Relaxed structures from a DFT study of the reaction PH3(g) + H* → PH2* + H2(g) (exchange with a surface group; the two bonds swap partners) at a surface Si atom that is rebonded to a step on H-covered Si(001)-2×1 with rebonded SB steps

They can include metastable forms and reference structures, such as a clean host or a free molecule. Learned potentials proposed many of the starting structures, and made any amorphous part.

A slab (H95PSi204), relaxed in r2SCAN+rVV10 with the first 128 atoms held:
300
Lattice="15.3748 0 0 0 30.7495 0 0 0 25" pbc="T T F"
H 1.922 0.789 6
H 5.766 0.789 6
H 9.609 0.789 6
H 13.453 0.789 6
H 1.922 3.055 6
H 5.766 3.055 6
H 9.609 3.055 6
H 13.453 3.055 6
H 1.922 4.633 6
H 5.766 4.633 6
H 9.609 4.633 6
H 13.453 4.633 6
H 1.922 6.899 6
H 5.766 6.899 6
H 9.609 6.899 6
H 13.453 6.899 6
H 1.922 8.476 6
H 5.766 8.476 6
H 9.609 8.476 6
H 13.453 8.476 6
H 1.922 10.742 6
H 5.766 10.742 6
H 9.609 10.742 6
H 13.453 10.742 6
H 1.922 12.32 6
H 5.766 12.32 6
H 9.609 12.32 6
H 13.453 12.32 6
H 1.922 14.586 6
H 5.766 14.586 6
H 9.609 14.586 6
H 13.453 14.586 6
H 1.922 16.164 6
H 5.766 16.164 6
H 9.609 16.164 6
H 13.453 16.164 6
H 1.922 18.43 6
H 5.766 18.43 6
H 9.609 18.43 6
H 13.453 18.43 6
H 1.922 20.007 6
H 5.766 20.007 6
H 9.609 20.007 6
H 13.453 20.007 6
H 1.922 22.273 6
H 5.766 22.273 6
H 9.609 22.273 6
H 13.453 22.273 6
H 1.922 23.851 6
H 5.766 23.851 6
H 9.609 23.851 6
H 13.453 23.851 6
H 1.922 26.117 6
H 5.766 26.117 6
H 9.609 26.117 6
H 13.453 26.117 6
H 1.922 27.695 6
H 5.766 27.695 6
H 9.609 27.695 6
H 13.453 27.695 6
H 1.922 29.961 6
H 5.766 29.961 6
H 9.609 29.961 6
H 13.453 29.961 6
Si 1.922 1.922 6.968
Si 5.766 1.922 6.968
Si 9.609 1.922 6.968
Si 13.453 1.922 6.968
Si 1.922 5.766 6.968
Si 5.766 5.766 6.968
Si 9.609 5.766 6.968
Si 13.453 5.766 6.968
Si 1.922 9.609 6.968
Si 5.766 9.609 6.968
Si 9.609 9.609 6.968
Si 13.453 9.609 6.968
Si 1.922 13.453 6.968
Si 5.766 13.453 6.968
Si 9.609 13.453 6.968
Si 13.453 13.453 6.968
Si 1.922 17.297 6.968
Si 5.766 17.297 6.968
Si 9.609 17.297 6.968
Si 13.453 17.297 6.968
Si 1.922 21.14 6.968
Si 5.766 21.14 6.968
Si 9.609 21.14 6.968
Si 13.453 21.14 6.968
Si 1.922 24.984 6.968
Si 5.766 24.984 6.968
Si 9.609 24.984 6.968
Si 13.453 24.984 6.968
Si 1.922 28.828 6.968
Si 5.766 28.828 6.968
Si 9.609 28.828 6.968
Si 13.453 28.828 6.968
Si 0 1.922 8.327
Si 3.844 1.922 8.327
Si 7.687 1.922 8.327
Si 11.531 1.922 8.327
Si 0 5.766 8.327
Si 3.844 5.766 8.327
Si 7.687 5.766 8.327
Si 11.531 5.766 8.327
Si 0 9.609 8.327
Si 3.844 9.609 8.327
Si 7.687 9.609 8.327
Si 11.531 9.609 8.327
Si 0 13.453 8.327
Si 3.844 13.453 8.327
Si 7.687 13.453 8.327
Si 11.531 13.453 8.327
Si 0 17.297 8.327
Si 3.844 17.297 8.327
Si 7.687 17.297 8.327
Si 11.531 17.297 8.327
Si 0 21.14 8.327
Si 3.844 21.14 8.327
Si 7.687 21.14 8.327
Si 11.531 21.14 8.327
Si 0 24.984 8.327
Si 3.844 24.984 8.327
Si 7.687 24.984 8.327
Si 11.531 24.984 8.327
Si 0 28.828 8.327
Si 3.844 28.828 8.327
Si 7.687 28.828 8.327
Si 11.531 28.828 8.327
Si 0 3.844 9.63
Si 3.843 3.844 9.63
Si 7.688 3.844 9.63
Si 11.531 3.844 9.63
Si 3.864 11.526 9.617
Si 7.667 11.526 9.616
Si 11.549 11.526 9.616
Si 15.355 11.526 9.614
Si 3.863 26.911 9.616
Si 7.668 26.911 9.616
Si 11.551 26.911 9.616
Si 15.355 26.911 9.616
Si 3.869 15.38 9.67
Si 7.662 15.38 9.67
Si 11.555 15.38 9.668
Si 15.349 15.381 9.667
Si 3.877 19.218 9.711
Si 7.654 19.218 9.711
Si 11.564 19.219 9.71
Si 15.342 19.219 9.71
Si 3.869 23.056 9.669
Si 7.662 23.056 9.669
Si 11.556 23.057 9.669
Si 15.35 23.056 9.669
Si 3.846 7.718 9.795
Si 7.685 7.718 9.795
Si 11.533 7.718 9.794
Si 15.373 7.718 9.794
Si 3.846 30.719 9.794
Si 7.685 30.719 9.795
Si 11.533 30.719 9.794
Si 15.373 30.719 9.795
Si 1.922 3.843 10.944
Si 5.766 3.844 10.944
Si 9.609 3.844 10.944
Si 13.453 3.844 10.944
Si 1.921 11.497 10.868
Si 9.608 11.498 10.87
Si 1.922 26.94 10.869
Si 9.609 26.94 10.869
Si 5.766 11.581 10.961
Si 13.453 11.579 10.956
Si 1.921 15.381 10.95
Si 9.609 15.38 10.953
Si 1.922 19.219 11.006
Si 9.609 19.219 11.005
Si 1.922 23.056 10.953
Si 9.609 23.056 10.953
Si 5.766 26.857 10.958
Si 13.453 26.857 10.958
Si 5.766 15.424 11.076
Si 13.453 15.428 11.071
Si 5.765 23.009 11.073
Si 13.453 23.009 11.072
Si 1.921 7.757 11.233
Si 5.766 7.779 11.247
Si 9.61 7.758 11.234
Si 13.453 7.778 11.244
Si 5.766 19.217 11.174
Si 13.453 19.219 11.173
Si 1.922 30.679 11.234
Si 5.765 30.66 11.245
Si 9.609 30.679 11.234
Si 13.453 30.659 11.245
Si 1.922 13.395 12.157
Si 9.605 13.394 12.164
Si 1.922 25.043 12.161
Si 9.609 25.043 12.161
Si 5.764 13.468 12.348
Si 13.452 13.47 12.336
Si 1.922 17.269 12.303
Si 9.61 17.269 12.302
Si 1.922 21.168 12.304
Si 9.609 21.168 12.303
Si 5.766 24.966 12.338
Si 13.453 24.967 12.338
Si 1.922 2.01 12.429
Si 5.766 2.004 12.426
Si 9.609 2.01 12.428
Si 13.453 2.003 12.426
Si 1.922 5.678 12.428
Si 5.765 5.684 12.426
Si 9.609 5.678 12.428
Si 13.453 5.684 12.426
Si 1.921 9.847 12.524
Si 9.609 9.848 12.526
Si 1.922 28.588 12.525
Si 9.609 28.588 12.525
Si 5.765 9.881 12.564
Si 13.453 9.879 12.558
Si 5.766 17.271 12.556
Si 13.453 17.273 12.553
Si 5.766 21.164 12.556
Si 13.453 21.165 12.555
Si 5.765 28.558 12.559
Si 13.453 28.558 12.559
Si 3.845 2.638 13.642
Si 7.686 2.639 13.642
Si 11.533 2.639 13.641
Si 15.373 2.638 13.641
Si 3.845 5.049 13.641
Si 7.686 5.05 13.641
Si 11.532 5.05 13.641
Si 15.373 5.049 13.641
Si 0.062 13.133 13.562
Si 3.775 13.131 13.568
Si 7.749 13.132 13.578
Si 11.469 13.134 13.563
Si 0.062 25.303 13.567
Si 3.781 25.303 13.567
Si 7.75 25.304 13.567
Si 11.469 25.304 13.566
Si 0.024 10.635 13.734
Si 3.815 10.639 13.735
Si 7.714 10.637 13.739
Si 11.508 10.635 13.735
Si 0.024 27.802 13.736
Si 3.82 27.802 13.736
Si 7.711 27.802 13.736
Si 11.507 27.802 13.736
Si 0.115 17.181 13.802
Si 3.728 17.18 13.804
Si 7.804 17.182 13.803
Si 11.417 17.182 13.801
Si 0.116 21.256 13.803
Si 3.728 21.256 13.803
Si 7.803 21.257 13.803
Si 11.416 21.257 13.803
Si 0.709 15.067 14.897
Si 3.128 15.064 14.894
Si 8.408 15.071 14.899
Si 10.827 15.069 14.896
Si 0.712 23.37 14.9
Si 3.132 23.37 14.9
Si 8.399 23.37 14.9
Si 10.82 23.37 14.9
H -0.001 2.112 15.039
H 3.844 2.113 15.039
H 7.686 2.112 15.039
H 11.532 2.113 15.039
H -0.001 5.575 15.039
H 3.844 5.576 15.039
H 7.687 5.576 15.039
H 11.532 5.576 15.039
Si 0.714 19.218 14.979
Si 3.128 19.218 14.98
Si 8.403 19.219 14.98
Si 10.818 19.219 14.979
H 0.039 10.144 15.144
H 3.796 10.147 15.146
H 7.736 10.142 15.148
H 11.496 10.144 15.144
H 0.04 28.293 15.146
H 3.804 28.293 15.146
H 7.727 28.293 15.146
H 11.491 28.293 15.146
H 0.223 15.068 16.311
H 3.615 15.059 16.308
H 7.936 15.082 16.317
H 11.31 15.07 16.31
H 0.227 23.369 16.313
H 3.617 23.369 16.313
H 7.914 23.37 16.313
H 11.305 23.37 16.313
H 0.22 19.217 16.39
H 3.622 19.217 16.39
H 7.91 19.218 16.39
H 11.312 19.218 16.389
P 5.664 12.568 16.664
H 6.506 11.638 17.327
H 4.501 12.171 17.374
H 5.967 13.625 17.558

A slab (H95PSi204), relaxed in r2SCAN+rVV10 with the first 128 atoms held:
300
Lattice="15.3748 0 0 0 30.7495 0 0 0 25" pbc="T T F"
H 1.922 0.789 6
H 5.766 0.789 6
H 9.609 0.789 6
H 13.453 0.789 6
H 1.922 3.055 6
H 5.766 3.055 6
H 9.609 3.055 6
H 13.453 3.055 6
H 1.922 4.633 6
H 5.766 4.633 6
H 9.609 4.633 6
H 13.453 4.633 6
H 1.922 6.899 6
H 5.766 6.899 6
H 9.609 6.899 6
H 13.453 6.899 6
H 1.922 8.476 6
H 5.766 8.476 6
H 9.609 8.476 6
H 13.453 8.476 6
H 1.922 10.742 6
H 5.766 10.742 6
H 9.609 10.742 6
H 13.453 10.742 6
H 1.922 12.32 6
H 5.766 12.32 6
H 9.609 12.32 6
H 13.453 12.32 6
H 1.922 14.586 6
H 5.766 14.586 6
H 9.609 14.586 6
H 13.453 14.586 6
H 1.922 16.164 6
H 5.766 16.164 6
H 9.609 16.164 6
H 13.453 16.164 6
H 1.922 18.43 6
H 5.766 18.43 6
H 9.609 18.43 6
H 13.453 18.43 6
H 1.922 20.007 6
H 5.766 20.007 6
H 9.609 20.007 6
H 13.453 20.007 6
H 1.922 22.273 6
H 5.766 22.273 6
H 9.609 22.273 6
H 13.453 22.273 6
H 1.922 23.851 6
H 5.766 23.851 6
H 9.609 23.851 6
H 13.453 23.851 6
H 1.922 26.117 6
H 5.766 26.117 6
H 9.609 26.117 6
H 13.453 26.117 6
H 1.922 27.695 6
H 5.766 27.695 6
H 9.609 27.695 6
H 13.453 27.695 6
H 1.922 29.961 6
H 5.766 29.961 6
H 9.609 29.961 6
H 13.453 29.961 6
Si 1.922 1.922 6.968
Si 5.766 1.922 6.968
Si 9.609 1.922 6.968
Si 13.453 1.922 6.968
Si 1.922 5.766 6.968
Si 5.766 5.766 6.968
Si 9.609 5.766 6.968
Si 13.453 5.766 6.968
Si 1.922 9.609 6.968
Si 5.766 9.609 6.968
Si 9.609 9.609 6.968
Si 13.453 9.609 6.968
Si 1.922 13.453 6.968
Si 5.766 13.453 6.968
Si 9.609 13.453 6.968
Si 13.453 13.453 6.968
Si 1.922 17.297 6.968
Si 5.766 17.297 6.968
Si 9.609 17.297 6.968
Si 13.453 17.297 6.968
Si 1.922 21.14 6.968
Si 5.766 21.14 6.968
Si 9.609 21.14 6.968
Si 13.453 21.14 6.968
Si 1.922 24.984 6.968
Si 5.766 24.984 6.968
Si 9.609 24.984 6.968
Si 13.453 24.984 6.968
Si 1.922 28.828 6.968
Si 5.766 28.828 6.968
Si 9.609 28.828 6.968
Si 13.453 28.828 6.968
Si 0 1.922 8.327
Si 3.844 1.922 8.327
Si 7.687 1.922 8.327
Si 11.531 1.922 8.327
Si 0 5.766 8.327
Si 3.844 5.766 8.327
Si 7.687 5.766 8.327
Si 11.531 5.766 8.327
Si 0 9.609 8.327
Si 3.844 9.609 8.327
Si 7.687 9.609 8.327
Si 11.531 9.609 8.327
Si 0 13.453 8.327
Si 3.844 13.453 8.327
Si 7.687 13.453 8.327
Si 11.531 13.453 8.327
Si 0 17.297 8.327
Si 3.844 17.297 8.327
Si 7.687 17.297 8.327
Si 11.531 17.297 8.327
Si 0 21.14 8.327
Si 3.844 21.14 8.327
Si 7.687 21.14 8.327
Si 11.531 21.14 8.327
Si 0 24.984 8.327
Si 3.844 24.984 8.327
Si 7.687 24.984 8.327
Si 11.531 24.984 8.327
Si 0 28.828 8.327
Si 3.844 28.828 8.327
Si 7.687 28.828 8.327
Si 11.531 28.828 8.327
Si 0 3.844 9.63
Si 3.843 3.844 9.631
Si 7.687 3.844 9.63
Si 11.531 3.844 9.63
Si 3.863 11.526 9.615
Si 7.668 11.526 9.615
Si 11.551 11.526 9.615
Si 15.354 11.527 9.615
Si 3.863 26.91 9.615
Si 7.668 26.911 9.615
Si 11.551 26.91 9.615
Si 15.355 26.91 9.615
Si 3.868 15.381 9.668
Si 7.663 15.381 9.668
Si 11.556 15.38 9.668
Si 15.349 15.381 9.668
Si 3.876 19.218 9.711
Si 7.655 19.218 9.71
Si 11.564 19.218 9.71
Si 15.342 19.218 9.71
Si 3.869 23.056 9.669
Si 7.663 23.057 9.668
Si 11.556 23.056 9.669
Si 15.35 23.056 9.669
Si -0.001 7.718 9.795
Si 3.846 7.718 9.795
Si 7.684 7.718 9.797
Si 11.533 7.718 9.795
Si 3.846 30.718 9.794
Si 7.686 30.718 9.793
Si 11.533 30.719 9.794
Si 15.372 30.718 9.793
Si 1.921 3.843 10.944
Si 5.766 3.844 10.947
Si 9.609 3.844 10.944
Si 13.453 3.844 10.945
Si 1.921 11.497 10.868
Si 9.61 11.498 10.868
Si 1.922 26.939 10.868
Si 9.609 26.94 10.868
Si 5.766 11.58 10.957
Si 13.453 11.58 10.958
Si 1.921 15.383 10.95
Si 9.609 15.381 10.952
Si 1.922 19.219 11.006
Si 9.609 19.219 11.006
Si 1.922 23.056 10.953
Si 9.609 23.056 10.953
Si 5.766 26.856 10.957
Si 13.453 26.857 10.957
Si 5.766 15.43 11.072
Si 13.453 15.428 11.073
Si 5.765 23.009 11.073
Si 13.453 23.009 11.073
Si 1.923 7.756 11.237
Si 9.608 7.757 11.235
Si 13.453 7.778 11.246
Si 5.765 19.219 11.174
Si 13.453 19.218 11.174
Si 1.92 30.676 11.231
Si 5.767 30.656 11.242
Si 9.609 30.678 11.233
Si 13.453 30.659 11.245
Si 5.764 7.778 11.25
Si 1.92 13.396 12.157
Si 9.61 13.394 12.16
Si 1.922 25.043 12.16
Si 9.609 25.044 12.161
Si 5.767 13.473 12.335
Si 13.453 13.47 12.338
Si 1.921 17.269 12.304
Si 9.609 17.27 12.304
Si 1.921 21.168 12.304
Si 9.609 21.168 12.303
Si 5.765 24.966 12.338
Si 13.453 24.967 12.338
Si 1.918 2.006 12.423
Si 5.768 1.999 12.423
Si 9.609 2.009 12.428
Si 13.452 2.003 12.426
Si 1.922 5.675 12.432
Si 5.764 5.682 12.435
Si 9.609 5.676 12.428
Si 13.453 5.684 12.427
Si 1.921 9.849 12.525
Si 9.61 9.849 12.524
Si 1.921 28.587 12.524
Si 9.609 28.588 12.524
Si 5.764 9.883 12.563
Si 13.453 9.88 12.559
Si 5.765 17.273 12.556
Si 13.453 17.272 12.556
Si 5.765 21.165 12.556
Si 13.452 21.164 12.556
Si 5.766 28.557 12.558
Si 13.453 28.558 12.559
Si 3.844 2.623 13.634
Si 7.686 2.635 13.641
Si 11.533 2.638 13.642
Si 15.373 2.636 13.641
Si 3.843 5.029 13.641
Si 7.688 5.046 13.644
Si 11.533 5.049 13.642
Si 15.373 5.047 13.643
Si 0.063 13.134 13.567
Si 3.78 13.141 13.56
Si 7.75 13.135 13.566
Si 11.468 13.134 13.567
Si 0.062 25.303 13.566
Si 3.78 25.303 13.566
Si 7.75 25.304 13.567
Si 11.468 25.304 13.567
Si 0.024 10.635 13.736
Si 3.816 10.649 13.73
Si 7.713 10.637 13.736
Si 11.507 10.636 13.736
Si 0.024 27.802 13.735
Si 3.819 27.802 13.735
Si 7.711 27.802 13.735
Si 11.507 27.802 13.736
Si 0.115 17.181 13.804
Si 3.728 17.181 13.804
Si 7.803 17.181 13.804
Si 11.414 17.181 13.804
Si 0.115 21.256 13.803
Si 3.726 21.257 13.803
Si 7.803 21.257 13.803
Si 11.414 21.257 13.803
Si 0.711 15.067 14.901
Si 3.132 15.068 14.9
Si 8.399 15.067 14.9
Si 10.819 15.067 14.9
Si 0.711 23.371 14.901
Si 3.131 23.37 14.9
Si 8.398 23.371 14.901
Si 10.819 23.371 14.9
H -0.001 2.107 15.037
H 3.842 2.095 15.031
H 7.688 2.108 15.039
H 11.532 2.111 15.039
H 3.831 5.529 15.048
H 7.694 5.568 15.042
H 11.531 5.575 15.039
H 15.372 5.572 15.041
H 5.448 7.821 15.008
Si 0.714 19.219 14.98
Si 3.129 19.219 14.981
Si 8.401 19.219 14.981
Si 10.816 19.219 14.98
H 0.039 10.145 15.146
H 7.735 10.148 15.145
H 11.491 10.145 15.146
H 3.792 10.173 15.145
H 0.04 28.293 15.145
H 3.802 28.293 15.145
H 7.726 28.293 15.145
H 11.49 28.293 15.145
H 0.225 15.067 16.313
H 3.621 15.063 16.311
H 7.912 15.065 16.313
H 11.305 15.067 16.313
H 0.224 23.371 16.313
H 3.618 23.37 16.312
H 7.911 23.371 16.313
H 11.306 23.37 16.312
P 5.016 7.835 16.363
H 0.218 19.219 16.389
H 3.624 19.22 16.39
H 7.906 19.22 16.39
H 11.311 19.219 16.39
H 5.855 8.932 16.699
H 5.983 6.871 16.756

A slab (H95PSi204), relaxed in r2SCAN+rVV10 with the first 128 atoms held:
300
Lattice="15.3748 0 0 0 30.7495 0 0 0 25" pbc="T T F"
H 1.922 0.789 6
H 5.766 0.789 6
H 9.609 0.789 6
H 13.453 0.789 6
H 1.922 3.055 6
H 5.766 3.055 6
H 9.609 3.055 6
H 13.453 3.055 6
H 1.922 4.633 6
H 5.766 4.633 6
H 9.609 4.633 6
H 13.453 4.633 6
H 1.922 6.899 6
H 5.766 6.899 6
H 9.609 6.899 6
H 13.453 6.899 6
H 1.922 8.476 6
H 5.766 8.476 6
H 9.609 8.476 6
H 13.453 8.476 6
H 1.922 10.742 6
H 5.766 10.742 6
H 9.609 10.742 6
H 13.453 10.742 6
H 1.922 12.32 6
H 5.766 12.32 6
H 9.609 12.32 6
H 13.453 12.32 6
H 1.922 14.586 6
H 5.766 14.586 6
H 9.609 14.586 6
H 13.453 14.586 6
H 1.922 16.164 6
H 5.766 16.164 6
H 9.609 16.164 6
H 13.453 16.164 6
H 1.922 18.43 6
H 5.766 18.43 6
H 9.609 18.43 6
H 13.453 18.43 6
H 1.922 20.007 6
H 5.766 20.007 6
H 9.609 20.007 6
H 13.453 20.007 6
H 1.922 22.273 6
H 5.766 22.273 6
H 9.609 22.273 6
H 13.453 22.273 6
H 1.922 23.851 6
H 5.766 23.851 6
H 9.609 23.851 6
H 13.453 23.851 6
H 1.922 26.117 6
H 5.766 26.117 6
H 9.609 26.117 6
H 13.453 26.117 6
H 1.922 27.695 6
H 5.766 27.695 6
H 9.609 27.695 6
H 13.453 27.695 6
H 1.922 29.961 6
H 5.766 29.961 6
H 9.609 29.961 6
H 13.453 29.961 6
Si 1.922 1.922 6.968
Si 5.766 1.922 6.968
Si 9.609 1.922 6.968
Si 13.453 1.922 6.968
Si 1.922 5.766 6.968
Si 5.766 5.766 6.968
Si 9.609 5.766 6.968
Si 13.453 5.766 6.968
Si 1.922 9.609 6.968
Si 5.766 9.609 6.968
Si 9.609 9.609 6.968
Si 13.453 9.609 6.968
Si 1.922 13.453 6.968
Si 5.766 13.453 6.968
Si 9.609 13.453 6.968
Si 13.453 13.453 6.968
Si 1.922 17.297 6.968
Si 5.766 17.297 6.968
Si 9.609 17.297 6.968
Si 13.453 17.297 6.968
Si 1.922 21.14 6.968
Si 5.766 21.14 6.968
Si 9.609 21.14 6.968
Si 13.453 21.14 6.968
Si 1.922 24.984 6.968
Si 5.766 24.984 6.968
Si 9.609 24.984 6.968
Si 13.453 24.984 6.968
Si 1.922 28.828 6.968
Si 5.766 28.828 6.968
Si 9.609 28.828 6.968
Si 13.453 28.828 6.968
Si 0 1.922 8.327
Si 3.844 1.922 8.327
Si 7.687 1.922 8.327
Si 11.531 1.922 8.327
Si 0 5.766 8.327
Si 3.844 5.766 8.327
Si 7.687 5.766 8.327
Si 11.531 5.766 8.327
Si 0 9.609 8.327
Si 3.844 9.609 8.327
Si 7.687 9.609 8.327
Si 11.531 9.609 8.327
Si 0 13.453 8.327
Si 3.844 13.453 8.327
Si 7.687 13.453 8.327
Si 11.531 13.453 8.327
Si 0 17.297 8.327
Si 3.844 17.297 8.327
Si 7.687 17.297 8.327
Si 11.531 17.297 8.327
Si 0 21.14 8.327
Si 3.844 21.14 8.327
Si 7.687 21.14 8.327
Si 11.531 21.14 8.327
Si 0 24.984 8.327
Si 3.844 24.984 8.327
Si 7.687 24.984 8.327
Si 11.531 24.984 8.327
Si 0 28.828 8.327
Si 3.844 28.828 8.327
Si 7.687 28.828 8.327
Si 11.531 28.828 8.327
Si 0 3.843 9.629
Si 3.843 3.843 9.629
Si 7.69 3.844 9.631
Si 11.529 3.844 9.631
Si 3.864 11.526 9.616
Si 7.671 11.526 9.617
Si 11.549 11.526 9.616
Si 15.356 11.527 9.615
Si 3.863 26.91 9.616
Si 7.668 26.91 9.615
Si 11.551 26.91 9.615
Si 15.355 26.911 9.616
Si 3.867 15.381 9.667
Si 7.663 15.381 9.668
Si 11.557 15.381 9.667
Si 15.35 15.381 9.668
Si 3.877 19.219 9.711
Si 7.655 19.219 9.71
Si 11.564 19.219 9.71
Si 15.342 19.219 9.71
Si 3.869 23.057 9.669
Si 7.663 23.057 9.669
Si 11.556 23.057 9.669
Si 15.35 23.057 9.669
Si 3.847 7.718 9.796
Si 7.689 7.718 9.798
Si 11.528 7.718 9.799
Si 15.372 7.718 9.795
Si 3.844 30.718 9.793
Si 7.685 30.718 9.793
Si 11.534 30.718 9.793
Si 15.373 30.718 9.794
Si 1.922 3.843 10.944
Si 5.765 3.841 10.942
Si 13.453 3.842 10.942
Si 1.922 11.497 10.869
Si 9.61 11.492 10.876
Si 9.61 15.384 10.95
Si 1.922 26.939 10.869
Si 9.609 26.939 10.869
Si 9.61 3.851 10.952
Si 5.766 11.581 10.957
Si 13.453 11.581 10.956
Si 1.922 15.381 10.953
Si 1.922 19.219 11.006
Si 9.609 19.22 11.005
Si 1.922 23.056 10.953
Si 9.609 23.056 10.952
Si 5.765 26.856 10.957
Si 13.453 26.857 10.957
Si 5.764 15.431 11.07
Si 13.454 15.43 11.071
Si 5.766 23.009 11.073
Si 13.453 23.009 11.072
Si 1.922 7.758 11.235
Si 5.768 7.777 11.247
Si 9.607 7.758 11.25
Si 13.451 7.778 11.245
Si 5.765 19.22 11.174
Si 13.453 19.219 11.174
Si 1.922 30.678 11.233
Si 5.763 30.654 11.241
Si 9.611 30.676 11.23
Si 13.454 30.657 11.243
Si 1.922 13.394 12.16
Si 9.611 13.398 12.155
Si 1.922 25.043 12.161
Si 9.609 25.043 12.161
Si 5.763 13.475 12.333
Si 13.454 13.473 12.335
Si 1.922 17.27 12.304
Si 9.61 17.271 12.303
Si 1.922 21.168 12.304
Si 9.609 21.169 12.304
Si 5.766 24.966 12.338
Si 13.453 24.966 12.338
Si 1.921 2.008 12.427
Si 5.761 1.996 12.419
Si 9.612 2.004 12.422
Si 13.454 2 12.423
Si 1.921 5.677 12.429
Si 5.764 5.68 12.425
Si 13.453 5.682 12.424
Si 9.608 5.68 12.452
Si 1.922 9.849 12.526
Si 9.608 9.848 12.543
Si 1.922 28.587 12.525
Si 9.609 28.587 12.524
Si 5.766 9.882 12.561
Si 13.453 9.882 12.558
Si 5.765 17.274 12.555
Si 13.453 17.273 12.555
Si 5.766 21.165 12.556
Si 13.453 21.165 12.555
Si 5.765 28.556 12.559
Si 13.453 28.557 12.559
Si 3.845 2.635 13.64
Si 7.684 2.617 13.631
Si 11.534 2.629 13.638
Si 15.373 2.636 13.64
Si 3.845 5.046 13.641
Si 7.678 5.022 13.639
Si 11.54 5.039 13.645
Si 15.372 5.047 13.64
Si 0.062 13.135 13.566
Si 3.782 13.136 13.566
Si 7.749 13.148 13.558
Si 11.469 13.14 13.563
Si 0.062 25.303 13.567
Si 3.781 25.303 13.567
Si 7.75 25.304 13.567
Si 11.469 25.303 13.567
Si 0.023 10.636 13.735
Si 3.82 10.637 13.736
Si 11.512 10.645 13.737
Si 7.708 10.659 13.734
Si 0.024 27.802 13.736
Si 3.82 27.801 13.736
Si 7.711 27.802 13.735
Si 11.507 27.802 13.736
Si 0.115 17.182 13.803
Si 3.728 17.182 13.803
Si 7.803 17.184 13.802
Si 11.416 17.183 13.803
Si 0.116 21.257 13.803
Si 3.728 21.257 13.803
Si 7.803 21.258 13.803
Si 11.416 21.257 13.803
Si 0.711 15.068 14.9
Si 3.132 15.069 14.9
Si 8.399 15.073 14.898
Si 10.82 15.071 14.899
Si 0.712 23.37 14.9
Si 3.132 23.37 14.9
Si 8.399 23.371 14.9
Si 10.82 23.37 14.9
H 3.846 2.108 15.037
H 7.683 2.093 15.03
H 11.534 2.101 15.035
H 15.373 2.11 15.038
H 11.568 5.548 15.048
H 3.847 5.571 15.039
H 15.371 5.573 15.038
Si 0.715 19.219 14.98
Si 3.129 19.219 14.98
Si 8.402 19.221 14.98
Si 10.817 19.22 14.98
H 7.645 5.499 15.053
H 0.037 10.145 15.145
H 3.805 10.147 15.146
H 0.039 28.293 15.146
H 3.804 28.293 15.146
H 7.727 28.294 15.145
H 11.491 28.294 15.145
H 7.701 10.21 15.158
H 11.52 10.169 15.152
P 9.241 7.792 15.753
H 7.924 7.825 16.276
H 0.227 15.068 16.313
H 3.616 15.068 16.313
H 7.913 15.069 16.311
H 11.303 15.07 16.312
H 0.227 23.369 16.314
H 3.616 23.369 16.314
H 7.915 23.37 16.314
H 11.304 23.37 16.314
H 0.221 19.219 16.39
H 3.623 19.219 16.39
H 7.908 19.22 16.39
H 11.31 19.22 16.39
H 9.647 6.716 16.583
H 9.718 8.792 16.64
